Relaxed point defects in Sr3Ba3InScIr2O12 (R32)

Each is one defect in a periodic cell, named by the atoms that it adds and removes. Nearby atoms may have rearranged, and its site needn't be the most stable one. Unless it was free, the lattice is the bulk crystal's, which may come from another functional.

Sc in place of one O atom (Ba9In3Ir6O35Sc4Sr9, charge -2, atomic moments summing to 0.9 μB), loosely relaxed in r2SCAN:
66
Lattice="4.9684 -8.6056 0 -4.9684 -8.6056 0 0 0 -11.4535" pbc="T T T"
Sr 3.136 -5.475 -11.42
O -1.526 -11.367 -11.044
O 1.041 -10.335 -11.022
O 0.611 -13.124 -10.888
Sr -1.044 -8.885 -10.925
Ir 0.005 -5.793 -10.515
O 4.1 -9.907 -9.948
O -0.672 -15.696 -9.775
Sc 0.063 -11.665 -9.576
O -3.138 -8.948 -9.554
Ba 1.964 -8.335 -9.568
Ba -3.093 -6.181 -9.512
Ba 1.302 -2.896 -9.546
O 1.593 -5.581 -9.167
O -0.954 -4.466 -9.159
O -0.544 -7.241 -9.082
Ir 0.022 -0.046 -8.496
O 0.652 -10.138 -8.185
O -1.544 -11.815 -8.139
O 0.996 -12.856 -8.036
Sr -1.298 -14.37 -7.63
Sr 3.131 -11.224 -7.627
Sr -1.81 -8.886 -7.631
In -0.004 -5.708 -7.611
O 3.359 -8.366 -7.258
O -4.037 -7.407 -7.122
O 0.523 -1.523 -7.146
Ir -0.004 -11.54 -6.799
O -0.959 -7.029 -6.136
O -0.735 -4.288 -6.068
O 1.535 -5.844 -6.043
Ba 1.265 -8.636 -5.83
Ba 1.787 -14.001 -5.692
O -1.087 -10.123 -5.749
Sc 4.866 -8.624 -5.669
Ba 1.804 -3.193 -5.699
O 1.636 -11.317 -5.482
O -0.692 -12.926 -5.357
Ir -0.08 -5.772 -4.692
O 3.271 -8.952 -4.423
O 0.462 -15.673 -4.328
Sr -1.839 -8.447 -4.284
O -3.956 -9.781 -4.248
In -0.064 -11.216 -3.842
Sr 3.107 -6.026 -3.834
Sr -1.333 -2.727 -3.827
O 0.799 -7.109 -3.415
O 0.708 -4.419 -3.341
O -1.664 -6.034 -3.227
Ir -4.812 -8.463 -2.857
O -1.202 -12.809 -2.211
O 1.873 -11.632 -2.151
Ba 0.94 -13.961 -1.956
Ba -3.133 -11.096 -1.877
Ba 1.84 -8.92 -1.945
Sc 0.038 -5.81 -1.895
O -1.346 -8.946 -1.837
Sc -2.499 -7.54 -1.716
O 3.916 -7.184 -1.643
O -0.586 -1.406 -1.554
Ir 0.024 -11.477 -0.977
O 1.006 -7.011 -0.386
O -1.563 -6.139 -0.44
O 0.561 -4.342 -0.434
In -4.739 -8.457 -0.013
Sr -1.73 -3.077 -0.023

Sc in place of one Ba atom (Ba8In3Ir6O36Sc4Sr9, charge +1), loosely relaxed in r2SCAN:
66
Lattice="4.9684 -8.6056 0 -4.9684 -8.6056 0 0 0 -11.4535" pbc="T T T"
O 0.62 -12.898 -11.014
O -1.558 -11.289 -11.004
O 0.903 -10.202 -11.012
Ir -0.016 -5.742 -10.546
O -0.72 -15.737 -9.906
O 3.999 -9.932 -9.919
O -3.456 -8.746 -9.882
Ba 1.801 -8.275 -9.557
Sc 0.017 -11.453 -9.536
Ba -3.153 -6.048 -9.544
Ba 1.293 -2.876 -9.526
O -0.702 -7.23 -9.201
O -0.956 -4.456 -9.169
O 1.57 -5.574 -9.114
Ir 4.899 -8.612 -8.538
O 1 -12.649 -8.055
O -1.518 -11.722 -8.04
O 0.62 -9.937 -8.025
Sr 3.157 -11.215 -7.676
Sr -1.311 -14.319 -7.644
Sr -1.731 -8.901 -7.593
In -0.017 -5.831 -7.629
O -4.167 -7.287 -7.192
O 0.647 -1.414 -7.198
O 3.286 -8.564 -7.107
Ir 0.035 -11.378 -6.713
O -0.962 -7.104 -6.09
O -0.601 -4.318 -6.134
O 1.653 -6.388 -6.043
Ba 1.838 -14.002 -5.73
Sc -4.94 -8.606 -5.732
Sc 1.816 -8.606 -5.736
Ba 1.837 -3.208 -5.735
O 1.649 -10.82 -5.418
O -0.965 -10.108 -5.374
O -0.601 -12.896 -5.333
Ir 0.035 -5.833 -4.751
O 3.283 -8.643 -4.361
O 0.647 -15.797 -4.266
O -4.167 -9.925 -4.271
Sr -1.73 -8.309 -3.87
In -0.02 -11.38 -3.836
Sr 3.155 -5.994 -3.786
Sr -1.309 -2.895 -3.818
O 0.618 -7.27 -3.434
O -1.519 -5.49 -3.424
O 0.995 -4.559 -3.409
Ir 4.897 -8.599 -2.928
O -0.955 -12.752 -2.296
O 1.57 -11.635 -2.349
O -0.701 -9.98 -2.263
Ba 1.291 -14.332 -1.938
Ba -3.152 -11.164 -1.922
Ba 1.802 -8.932 -1.904
Sc 0.018 -5.758 -1.926
O -3.456 -8.466 -1.585
O -0.72 -1.476 -1.561
O 3.999 -7.277 -1.547
Ir -0.016 -11.467 -0.917
O -1.558 -5.92 -0.461
O 0.902 -7.009 -0.45
O 0.623 -4.312 -0.449
Sr 3.132 -11.783 -0.006
Sr -1.348 -8.606 -0.003
In 4.91 -8.606 -0.007
Sr 3.133 -5.428 -0.006

Sc in place of one Sr atom (Ba9In3Ir6O36Sc4Sr8, charge +1), relaxed in r2SCAN:
66
Lattice="4.9684 -8.6056 0 -4.9684 -8.6056 0 0 0 -11.4535" pbc="T T T"
Sr 3.142 -11.705 -11.43
O 0.559 -12.871 -11
O -1.537 -10.741 -11.04
O 1.088 -10.25 -11.014
Ir -0.017 -5.824 -10.571
O -3.311 -8.7 -10.066
O -0.68 -15.726 -9.933
O 4.05 -9.921 -9.913
Ba 1.31 -2.857 -9.576
Sc 0.026 -11.389 -9.545
Ba 1.795 -8.272 -9.541
Ba -3.143 -6.011 -9.522
O -0.658 -7.248 -9.165
O 1.582 -5.493 -9.225
O -0.979 -4.462 -9.214
Ir -4.929 -8.585 -8.573
O 0.939 -12.692 -8.069
O -1.533 -11.637 -8.098
O 0.667 -10.034 -8.04
Sr -1.311 -14.306 -7.657
In -0.014 -5.73 -7.659
Sr 3.14 -11.184 -7.641
Sr -1.773 -8.899 -7.647
O 3.481 -8.463 -7.229
O -4.033 -7.312 -7.219
O 0.711 -1.402 -7.237
Ir 0.01 -11.465 -6.702
O -0.936 -7.05 -6.124
O 1.605 -5.903 -6.141
O -0.661 -4.253 -6.115
Ba -3.121 -11.791 -5.746
Sc -4.914 -8.602 -5.737
Ba 1.337 -8.6 -5.74
Ba -3.123 -5.413 -5.717
O -0.658 -12.949 -5.336
O 1.603 -11.302 -5.31
O -0.926 -10.162 -5.31
Ir 0.008 -5.743 -4.748
O -4.046 -9.898 -4.253
O 0.711 -15.803 -4.235
O 3.471 -8.735 -4.25
In -0.017 -11.468 -3.784
Sr -1.782 -8.299 -3.828
Sr 3.141 -6.022 -3.827
Sr -1.318 -2.897 -3.808
O 0.665 -7.178 -3.418
O -1.534 -5.566 -3.352
O 0.946 -4.523 -3.388
Ir -4.938 -8.618 -2.905
O -0.98 -12.73 -2.247
O 1.577 -11.687 -2.239
O -0.707 -9.905 -2.21
Ba 1.31 -14.336 -1.888
Ba -3.168 -11.213 -1.946
Ba 1.798 -8.926 -1.912
Sc 0.028 -5.826 -1.907
O 4.057 -7.273 -1.56
O -0.685 -1.47 -1.535
O -3.326 -8.507 -1.449
Ir -0.019 -11.38 -0.878
O 0.518 -4.333 -0.468
O 1.117 -6.936 -0.434
O -1.522 -6.533 -0.415
Sc -1.858 -8.637 -0.066
In 4.836 -8.598 -0.009
Sr 3.153 -5.48 -0.024

Ir in place of one O atom (Ba9In3Ir7O35Sc3Sr9, charge +1, atomic moments summing to 1.9 μB), loosely relaxed in r2SCAN:
66
Lattice="4.9684 -8.6056 0 -4.9684 -8.6056 0 0 0 -11.4535" pbc="T T T"
Sr 3.13 -11.736 -11.428
In 4.934 -8.611 -11.362
O 0.664 -12.938 -11.08
Sr -1.038 -8.865 -11.057
O -1.536 -11.414 -10.992
O 1.003 -10.3 -10.98
Ir -0.09 -5.841 -10.575
O -0.687 -15.765 -9.863
O 4.03 -9.945 -9.89
O -3.321 -8.87 -9.741
Ba -3.153 -6.135 -9.594
Sc 0.03 -11.591 -9.521
Ba 1.875 -8.309 -9.475
Ba 1.279 -2.924 -9.523
O 1.529 -5.586 -9.272
O -1.016 -4.49 -9.207
O -0.647 -7.276 -9.122
Ir -0.005 -0.042 -8.477
O 0.912 -12.825 -8.066
O -1.561 -11.725 -8.07
O 0.621 -10.103 -8.104
In -0.019 -5.742 -7.663
Sr -1.317 -14.36 -7.617
Sr 3.133 -11.219 -7.628
Sr -1.846 -8.93 -7.585
O 3.394 -8.437 -7.161
O -4.06 -7.381 -7.148
O 0.608 -1.464 -7.13
Ir 0 -11.519 -6.738
O 1.605 -5.896 -6.154
O -0.935 -7.036 -6.124
O -0.658 -4.251 -6.132
Ba -3.125 -5.428 -5.76
Ba 1.319 -8.612 -5.736
Sc 4.954 -8.618 -5.674
Ba 1.837 -3.187 -5.686
O 1.606 -11.315 -5.362
O -0.942 -10.16 -5.428
O -0.654 -12.956 -5.323
Ir 0.01 -5.71 -4.764
O 0.601 -15.758 -4.228
O -3.954 -9.792 -4.153
O 3.447 -8.822 -4.2
Sr -1.703 -8.306 -3.966
In -0.026 -11.397 -3.855
Sr 3.077 -6.014 -3.83
Sr -1.304 -2.839 -3.814
O 0.655 -7.156 -3.433
O -1.544 -5.503 -3.425
O 0.92 -4.475 -3.378
Ir -4.825 -8.515 -2.788
O -1.027 -12.688 -2.323
O 1.618 -11.506 -2.308
O -0.659 -9.99 -2.307
Ba 1.179 -14.016 -2.155
Ba 1.824 -8.89 -1.925
Sc -0.04 -5.81 -1.949
Ba -3.136 -11.175 -1.845
O 3.947 -7.214 -1.628
O -0.663 -1.423 -1.545
Ir -2.954 -7.881 -1.321
Ir 0.002 -11.459 -0.926
O -1.655 -6.322 -0.538
O 0.444 -4.368 -0.475
O 0.952 -7.035 -0.41
Sr 3.142 -5.485 -0.013

Ir in place of one O atom (Ba9In3Ir7O35Sc3Sr9, charge -1), relaxed in r2SCAN:
66
Lattice="4.9684 -8.6056 0 -4.9684 -8.6056 0 0 0 -11.4535" pbc="T T T"
O 0.633 -12.938 -11.086
O -1.53 -11.392 -11.004
O 1.024 -10.315 -11.005
Sr -1.071 -8.839 -11.034
Ir -0.026 -5.785 -10.551
O -0.668 -15.762 -9.889
O 4.06 -9.929 -9.945
O -3.255 -8.879 -9.656
Ba -3.134 -6.146 -9.658
Sc 0.032 -11.58 -9.548
Ba 1.897 -8.311 -9.53
Ba 1.294 -2.904 -9.545
O 1.595 -5.589 -9.195
O -0.979 -4.447 -9.185
O -0.627 -7.236 -9.106
Ir -0.003 -0.041 -8.503
O 0.921 -12.818 -8.09
O -1.556 -11.72 -8.088
O 0.629 -10.094 -8.124
In -0.005 -5.727 -7.651
Sr -1.309 -14.375 -7.64
Sr 3.15 -11.193 -7.638
Sr -1.864 -8.906 -7.561
O 3.367 -8.432 -7.204
O -4.066 -7.382 -7.162
O 0.591 -1.47 -7.15
Ir 0.001 -11.513 -6.757
O -0.955 -7.022 -6.117
O 1.611 -5.897 -6.136
O -0.66 -4.236 -6.133
Ba 1.276 -8.604 -5.763
Ba -3.132 -5.428 -5.768
Sc 4.925 -8.617 -5.667
Ba 1.832 -3.189 -5.695
O 1.606 -11.313 -5.385
O -0.954 -10.162 -5.431
O -0.657 -12.955 -5.349
Ir 0.001 -5.7 -4.754
O 0.575 -15.749 -4.277
O 3.352 -8.82 -4.292
O -4.01 -9.843 -4.215
In -0.022 -11.417 -3.869
Sr -1.796 -8.297 -3.875
Sr 3.088 -6.049 -3.828
Sr -1.302 -2.806 -3.807
O 0.633 -7.148 -3.426
O -1.551 -5.478 -3.43
O 0.915 -4.461 -3.377
Ir -4.936 -8.56 -2.851
O -1.051 -12.684 -2.338
O 1.608 -11.533 -2.328
O -0.639 -10.003 -2.348
Ba 1.145 -14.082 -2.168
Ba -3.143 -11.089 -1.863
Ba 1.832 -8.892 -1.929
Sc -0.04 -5.783 -1.93
O 3.89 -7.193 -1.618
O -0.712 -1.5 -1.542
Ir -2.87 -7.782 -1.254
Ir -0.001 -11.462 -0.947
O -1.598 -6.015 -0.493
O 0.569 -4.349 -0.458
O 0.933 -7.031 -0.41
In -4.928 -8.599 0
Sr 3.134 -5.475 -0.039
Sr -1.813 -3.165 -0.023

Ir in place of one O atom (Ba9In3Ir7O35Sc3Sr9, charge -3), loosely relaxed in r2SCAN:
66
Lattice="4.9684 -8.6056 0 -4.9684 -8.6056 0 0 0 -11.4535" pbc="T T T"
Sr 3.129 -11.729 -11.428
Sr -1.298 -8.646 -11.438
O 0.609 -12.945 -11.001
O -1.553 -11.299 -11.007
O 0.949 -10.269 -10.998
Ir 0.012 -5.717 -10.568
O -0.569 -15.72 -10.026
O 4.04 -9.848 -9.996
O -3.32 -8.821 -9.962
Ba 1.86 -8.248 -9.601
Sc 0 -11.491 -9.523
Ba -3.081 -6.038 -9.536
O 1.851 -5.538 -9.461
Ba 1.273 -2.888 -9.544
O -0.718 -7.377 -9.403
O -1.061 -4.238 -9.409
Ir -4.934 -8.562 -8.631
O -1.566 -11.614 -8.051
O 0.652 -10.048 -8.137
O 0.892 -12.742 -8.047
Sr -1.885 -8.829 -7.66
In -0.032 -5.602 -7.655
Sr -1.378 -14.305 -7.631
Sr 3.198 -11.098 -7.437
O 3.431 -8.252 -7.352
O -4 -7.316 -7.262
O 0.644 -1.407 -7.26
Ir 0.004 -11.415 -6.716
Ba 1.086 -8.328 -6.105
Sc -4.961 -8.61 -5.768
O -1.2 -7.125 -5.799
O 1.814 -5.82 -5.78
O -0.752 -4.109 -5.779
Ba 1.823 -14.002 -5.72
Ba 1.818 -3.168 -5.71
O -0.935 -10.125 -5.351
O -0.62 -12.859 -5.317
O 1.627 -11.189 -5.342
Ir -0.009 -5.759 -4.648
Ir 2.939 -9.514 -4.519
O 0.508 -15.736 -4.302
O -3.873 -9.768 -4.276
In 0.047 -11.409 -3.812
Sr -1.82 -8.335 -3.76
Sr 3.152 -6.06 -3.785
Sr -1.191 -3.212 -3.503
O 0.625 -7.212 -3.324
O -1.595 -5.697 -3.318
O 0.99 -4.524 -3.307
Ir 4.889 -8.632 -2.997
O -0.944 -12.78 -2.289
O -0.632 -10.028 -2.256
O 1.6 -11.736 -2.241
Ba 1.257 -14.412 -1.895
Ba -3.097 -11.122 -1.905
Ba 1.839 -8.966 -1.855
Sc 0.017 -5.801 -1.866
O 3.966 -7.335 -1.563
O -3.249 -8.414 -1.477
O -0.612 -1.52 -1.533
Ir 0.002 -11.517 -0.898
O 0.646 -4.283 -0.459
O 0.933 -7.02 -0.422
O -1.573 -5.875 -0.427
In -4.908 -8.615 -0.076
Sr -1.782 -14.05 -0.043

Ir in place of one O atom (Ba9In3Ir7O35Sc3Sr9, charge -2, atomic moments summing to 0.7 μB), loosely relaxed in r2SCAN:
66
Lattice="4.9684 -8.6056 0 -4.9684 -8.6056 0 0 0 -11.4535" pbc="T T T"
In -4.926 -8.604 -11.419
O 0.633 -12.936 -11.083
O -1.529 -11.392 -11.011
O 1.015 -10.308 -11.013
Sr -1.09 -8.821 -11.039
Ir -0.021 -5.772 -10.539
O 4.005 -9.982 -9.855
O -0.72 -15.689 -9.786
Ba -3.141 -6.173 -9.658
Sc 0.031 -11.58 -9.558
Ba 1.298 -2.883 -9.553
O -3.151 -8.901 -9.51
Ba 1.893 -8.304 -9.537
O 1.599 -5.57 -9.182
O -0.981 -4.45 -9.177
O -0.608 -7.227 -9.093
Ir 0.004 -0.04 -8.482
O 0.931 -12.815 -8.1
O -1.55 -11.732 -8.09
O 0.631 -10.096 -8.127
Sr 3.152 -11.191 -7.653
Sr -1.308 -14.372 -7.644
In 0.002 -5.715 -7.649
Sr -1.826 -8.906 -7.531
O 3.356 -8.425 -7.214
O -4.057 -7.378 -7.153
O 0.585 -1.482 -7.143
Ir 0.008 -11.519 -6.763
O -0.951 -7.004 -6.117
O 1.615 -5.904 -6.133
O -0.651 -4.226 -6.137
Ba 1.273 -8.603 -5.771
Ba -3.126 -5.424 -5.771
Sc 4.919 -8.617 -5.671
Ba 1.837 -3.192 -5.7
O -0.65 -12.962 -5.358
O 1.611 -11.314 -5.394
O -0.944 -10.18 -5.431
Ir 0.006 -5.686 -4.755
O 0.581 -15.748 -4.294
O 3.327 -8.819 -4.323
O -4.012 -9.857 -4.237
In -0.011 -11.436 -3.873
Sr -1.783 -8.304 -3.902
Sr 3.083 -6.04 -3.83
Sr -1.303 -2.806 -3.81
O 0.628 -7.147 -3.437
O -1.552 -5.403 -3.45
O 0.93 -4.47 -3.373
Ir 0.02 -17.175 -2.887
O -0.624 -10.024 -2.372
O -1.046 -12.69 -2.341
O 1.604 -11.545 -2.334
Ba 1.159 -14.104 -2.147
Ba -3.15 -11.08 -1.865
Ba 1.831 -8.891 -1.934
Sc -0.081 -5.807 -1.926
O 3.861 -7.163 -1.704
O -0.743 -1.536 -1.614
Ir -2.887 -7.833 -1.294
Ir -0.001 -11.466 -0.956
O -1.604 -5.979 -0.451
O 0.56 -4.347 -0.459
O 0.935 -7.024 -0.405
Sr 3.136 -5.491 -0.051
Sr -1.807 -3.158 -0.026

Ir in place of one Ba atom (Ba8In3Ir7O36Sc3Sr9, charge +1, atomic moments summing to 1.9 μB), loosely relaxed in r2SCAN:
66
Lattice="4.9684 -8.6056 0 -4.9684 -8.6056 0 0 0 -11.4535" pbc="T T T"
O 0.593 -12.978 -11.037
O -1.583 -11.389 -11.025
O 0.882 -10.248 -10.929
Ir -0.001 -5.793 -10.545
O -0.69 -15.745 -9.933
O 4.008 -9.935 -9.915
O -3.43 -8.793 -9.927
Sc -0.006 -11.586 -9.619
Ba 1.842 -8.292 -9.489
Ba -3.125 -6.087 -9.544
Ba 1.325 -2.881 -9.543
O -0.655 -7.293 -9.176
O 1.611 -5.587 -9.175
O -0.916 -4.518 -9.193
Ir 4.954 -8.587 -8.554
O 0.993 -12.648 -8.073
O -1.443 -11.49 -8.088
Sr 3.299 -11.359 -7.779
Sr -1.352 -14.284 -7.626
In 0.039 -5.842 -7.611
O 1.121 -9.882 -7.505
Sr -1.733 -8.851 -7.515
O -3.984 -7.346 -7.231
O 0.687 -1.398 -7.234
O 3.391 -8.122 -7.145
Ir 0.066 -11.388 -6.67
O -0.985 -7.006 -6.064
O 1.584 -5.852 -6.08
O -0.681 -4.274 -6.105
Ir 2.298 -9.335 -5.919
Sc -4.903 -8.598 -5.766
Ba 1.821 -14.013 -5.713
Ba 1.81 -3.169 -5.742
O -0.69 -12.928 -5.436
O 1.577 -11.132 -5.256
O -0.963 -10.184 -5.347
Ir -0.012 -5.727 -4.734
O 0.636 -15.812 -4.274
O -4.119 -9.9 -4.27
O 3.305 -8.656 -4.312
Sr -1.626 -8.288 -3.895
Sr 3.009 -6.091 -3.928
In -0.095 -11.456 -3.785
Sr -1.29 -2.912 -3.809
O 0.608 -7.119 -3.359
O -1.57 -5.533 -3.395
O 0.905 -4.459 -3.397
Ir 4.91 -8.627 -2.942
O -0.971 -12.782 -2.291
O 1.558 -11.66 -2.313
O -0.71 -10.002 -2.229
Ba 1.774 -8.931 -1.981
Ba 1.264 -14.38 -1.945
Ba -3.169 -11.169 -1.911
Sc -0.018 -5.746 -1.901
O -3.459 -8.481 -1.592
O 3.982 -7.326 -1.571
O -0.725 -1.498 -1.571
Ir -0.023 -11.506 -0.904
O 0.918 -7.044 -0.455
O -1.573 -5.974 -0.436
O 0.597 -4.323 -0.418
Sr -1.337 -8.616 -0.005
In 4.902 -8.626 -0.022
Sr 3.092 -5.506 -0.049
Sr -1.83 -3.19 -0.046

Ir in place of one Sr atom (Ba9In3Ir7O36Sc3Sr8, charge +1), loosely relaxed in r2SCAN:
66
Lattice="4.9684 -8.6056 0 -4.9684 -8.6056 0 0 0 -11.4535" pbc="T T T"
O 0.607 -12.753 -10.963
O -1.605 -11.112 -11.047
O 0.524 -9.966 -11.005
Ir 0.021 -5.756 -10.618
Ir -1.352 -9.173 -10.45
O -0.609 -15.77 -9.972
O 4.058 -9.932 -9.969
O -3.305 -8.807 -10.036
O -0.743 -7.422 -9.663
Ba -3.122 -6.062 -9.654
Ba 1.889 -8.299 -9.566
Ba 1.289 -2.919 -9.485
Sc -0.007 -11.442 -9.43
O 1.585 -5.679 -9.173
O -0.953 -4.534 -9.162
Ir -4.892 -8.637 -8.593
O 0.955 -12.795 -8.048
O -1.536 -11.77 -8.039
O 0.823 -10.116 -8.022
Sr -1.264 -14.355 -7.617
Sr 3.157 -11.2 -7.616
In 0.071 -5.645 -7.624
Sr -1.829 -8.951 -7.508
O 3.488 -8.426 -7.291
O -3.974 -7.384 -7.246
O 0.682 -1.436 -7.214
Ir 0.044 -11.517 -6.702
O -0.876 -6.99 -6.252
O 1.649 -5.872 -6.107
O -0.625 -4.212 -6.111
Ba 1.31 -8.598 -5.762
Ba -3.108 -11.779 -5.667
Sc -4.957 -8.604 -5.733
Ba -3.105 -5.444 -5.744
O -0.918 -10.151 -5.379
O -0.653 -12.958 -5.33
O 1.625 -11.324 -5.334
Ir 0.008 -5.718 -4.764
O 0.589 -15.755 -4.286
O -4.078 -9.853 -4.263
O 3.367 -8.776 -4.332
In 0.008 -11.49 -3.828
Sr 3.141 -6.04 -3.805
Sr -1.341 -2.828 -3.808
Sr -1.813 -8.295 -3.677
O 0.596 -7.161 -3.416
O -1.563 -5.569 -3.431
O 0.89 -4.454 -3.373
Ir 4.896 -8.58 -2.957
O -0.685 -10.064 -2.394
O -0.931 -12.785 -2.228
O 1.572 -11.613 -2.203
Ba 1.307 -14.336 -1.922
Ba -3.152 -11.066 -1.895
Ba 1.718 -8.867 -1.892
Sc 0.009 -5.704 -1.929
O -3.474 -8.401 -1.625
O 3.97 -7.271 -1.586
O -0.736 -1.455 -1.589
Ir -0.076 -11.386 -0.924
O 1.113 -6.803 -0.51
O -1.522 -5.657 -0.495
O 0.67 -4.199 -0.316
Sr -1.785 -14.053 -0.053
In 4.961 -8.603 -0.088
Sr -1.777 -3.156 -0.064

In in place of one O atom (Ba9In4Ir6O35Sc3Sr9, charge +1), loosely relaxed in r2SCAN:
66
Lattice="4.9684 -8.6056 0 -4.9684 -8.6056 0 0 0 -11.4535" pbc="T T T"
Sr 3.138 -11.771 -11.437
Sr 3.102 -5.453 -11.44
O 0.571 -12.955 -11.077
O -1.535 -11.328 -11.003
O 1.04 -10.34 -11.004
Sr -0.852 -8.839 -10.758
Ir -0.029 -5.741 -10.505
O -3.373 -8.801 -9.966
O -0.653 -15.764 -9.914
O 4.023 -9.914 -9.9
Ba -3.122 -6.082 -9.588
Sc 0.027 -11.603 -9.539
Ba 1.296 -2.888 -9.549
Ba 1.932 -8.275 -9.45
O 1.611 -5.614 -9.161
O -0.941 -4.397 -9.145
O -0.669 -7.172 -9.043
Ir -4.938 -8.619 -8.544
O 0.576 -10.061 -8.154
O 0.93 -12.805 -8.082
O -1.567 -11.712 -8.098
Sr -1.306 -14.338 -7.6
Sr 3.158 -11.204 -7.614
Sr -1.896 -8.91 -7.578
In 0.008 -5.697 -7.607
O 3.449 -8.434 -7.203
O -4.029 -7.374 -7.168
O 0.635 -1.436 -7.171
Ir -0.008 -11.498 -6.777
O -0.953 -7.04 -6.131
O 1.605 -5.893 -6.087
O -0.677 -4.24 -6.077
Ba 1.321 -8.614 -5.787
Ba 1.823 -14.019 -5.733
Sc 4.95 -8.615 -5.653
Ba 1.815 -3.197 -5.698
O -0.96 -10.162 -5.482
O -0.672 -12.955 -5.377
O 1.589 -11.302 -5.395
Ir -0.024 -5.744 -4.723
O 3.39 -8.826 -4.292
O 0.605 -15.764 -4.2
O -3.988 -9.837 -4.177
Sr -1.723 -8.304 -4.163
In -0.044 -11.455 -3.892
Sr 3.098 -6.077 -3.819
Sr -1.344 -2.821 -3.82
O 0.613 -7.194 -3.422
O -1.592 -5.615 -3.392
O 0.863 -4.521 -3.342
Ir -4.852 -8.57 -2.758
O 1.555 -11.593 -2.365
O -0.736 -10.047 -2.386
O -1.008 -12.757 -2.331
Ba 1.199 -14.113 -2.002
Ba -3.174 -11.299 -1.908
Ba 1.754 -8.925 -1.949
Sc -0.078 -5.823 -1.871
O 3.915 -7.231 -1.552
O -0.725 -1.533 -1.545
In -2.605 -8.222 -1.408
Ir -0.031 -11.472 -0.953
O 0.856 -7.076 -0.36
O -1.62 -5.673 -0.409
O 0.68 -4.39 -0.408
In 4.773 -8.622 -0.002

In in place of one O atom (Ba9In4Ir6O35Sc3Sr9, charge +3), loosely relaxed in r2SCAN:
66
Lattice="4.9684 -8.6056 0 -4.9684 -8.6056 0 0 0 -11.4535" pbc="T T T"
Sr 3.126 -11.725 -11.38
In 4.7 -8.591 -11.433
Sr 3.095 -5.453 -11.42
O 0.662 -12.919 -11.156
O -1.547 -11.385 -10.934
O 1.033 -10.316 -10.929
Sr -0.865 -8.855 -10.81
Ir -0.097 -5.86 -10.549
O -3.418 -8.785 -10.208
O -0.714 -15.723 -9.882
O 3.969 -9.926 -9.871
Ba -3.158 -6.112 -9.59
Sc 0.029 -11.594 -9.503
Ba 1.264 -2.88 -9.538
Ba 1.899 -8.266 -9.396
O 1.501 -5.539 -9.266
O -1.027 -4.47 -9.209
O -0.662 -7.235 -9.039
Ir -4.93 -8.621 -8.566
O 0.913 -12.802 -8.072
O -1.563 -11.72 -8.062
O 0.568 -10.064 -8.102
Sr -1.317 -14.324 -7.613
Sr 3.155 -11.224 -7.641
Sr -1.83 -8.949 -7.562
In -0.024 -5.698 -7.639
O 3.508 -8.46 -7.177
O -3.969 -7.393 -7.213
O 0.695 -1.435 -7.216
Ir 0.006 -11.509 -6.739
O -0.909 -7.059 -6.148
O 1.609 -5.911 -6.131
O -0.651 -4.25 -6.095
Ba -3.115 -5.417 -5.787
Sc -4.904 -8.61 -5.712
Ba 1.381 -8.614 -5.735
Ba 1.833 -3.208 -5.708
O -0.637 -12.993 -5.356
O 1.633 -11.314 -5.386
O -0.895 -10.189 -5.353
Ir 0.004 -5.758 -4.748
O 0.682 -15.764 -4.263
O -3.969 -9.843 -4.215
O 3.514 -8.759 -4.153
Sr -1.759 -8.258 -4.193
In -0.007 -11.477 -3.891
Sr 3.107 -6.039 -3.853
Sr -1.313 -2.844 -3.847
O 0.645 -7.218 -3.449
O -1.563 -5.608 -3.381
O 0.917 -4.547 -3.365
Ir -4.825 -8.544 -2.837
O -1.038 -12.584 -2.354
O 1.494 -11.452 -2.361
Ba 1.165 -14.04 -2.081
Ba -3.254 -11.298 -1.864
O -1.023 -9.594 -1.862
Ba 1.802 -8.881 -1.911
Sc -0.031 -5.87 -1.945
O 4.037 -7.191 -1.552
O -0.684 -1.445 -1.518
In -2.643 -8.192 -1.386
Ir -0.063 -11.388 -0.88
O -1.67 -6.498 -0.535
O 0.415 -4.416 -0.471
O 0.984 -7.049 -0.361

In in place of one O atom (Ba9In4Ir6O35Sc3Sr9, charge -1), loosely relaxed in r2SCAN:
66
Lattice="4.9684 -8.6056 0 -4.9684 -8.6056 0 0 0 -11.4535" pbc="T T T"
In 4.874 -8.59 -11.382
O 0.576 -12.965 -11.071
O -1.526 -11.338 -11.026
O 1.02 -10.33 -11.017
Sr -0.943 -8.823 -10.776
Ir -0.008 -5.709 -10.507
O 4.003 -9.943 -9.86
O -0.706 -15.683 -9.791
Sc 0.027 -11.61 -9.555
Ba -3.112 -6.143 -9.615
Ba 1.317 -2.848 -9.562
O -3.082 -8.871 -9.478
Ba 1.918 -8.278 -9.495
O 1.62 -5.589 -9.162
O -0.935 -4.39 -9.146
O -0.613 -7.15 -9.041
Ir -4.932 -8.631 -8.483
O 0.591 -10.086 -8.16
O 0.952 -12.813 -8.098
O -1.551 -11.767 -8.104
Sr -1.302 -14.366 -7.624
Sr 3.16 -11.191 -7.638
In 0.022 -5.677 -7.612
Sr -1.856 -8.896 -7.48
O 3.371 -8.425 -7.242
O -4.043 -7.378 -7.137
O 0.597 -1.472 -7.149
Ir 0.001 -11.523 -6.781
O -0.956 -7.002 -6.109
O 1.611 -5.899 -6.094
O -0.664 -4.227 -6.091
Ba 1.276 -8.613 -5.823
Ba 1.827 -14.031 -5.74
Sc 4.896 -8.622 -5.663
Ba 1.826 -3.201 -5.715
O -0.949 -10.2 -5.451
O -0.664 -12.97 -5.383
O 1.597 -11.32 -5.412
Ir -0.012 -5.715 -4.726
O 3.265 -8.871 -4.369
O 0.528 -15.729 -4.285
O -4.031 -9.862 -4.264
Sr -1.694 -8.311 -4.07
In -0.014 -11.488 -3.896
Sr 3.095 -6.083 -3.823
Sr -1.343 -2.818 -3.834
O 0.6 -7.179 -3.418
O -1.583 -5.518 -3.41
O 0.898 -4.509 -3.344
Ir -4.951 -8.581 -2.906
O 1.576 -11.626 -2.362
O -0.67 -10.091 -2.416
O -1 -12.772 -2.333
Ba 1.207 -14.153 -1.999
Ba -3.171 -11.243 -1.928
Ba 1.78 -8.921 -1.949
Sc -0.092 -5.806 -1.871
O 3.884 -7.226 -1.631
O -0.741 -1.538 -1.624
In -2.836 -8.245 -1.372
Ir -0.014 -11.488 -0.966
O 0.872 -7.046 -0.373
O -1.6 -5.604 -0.407
O 0.704 -4.365 -0.423
Sr 3.164 -11.727 -0.013
Sr 3.118 -5.48 -0.009
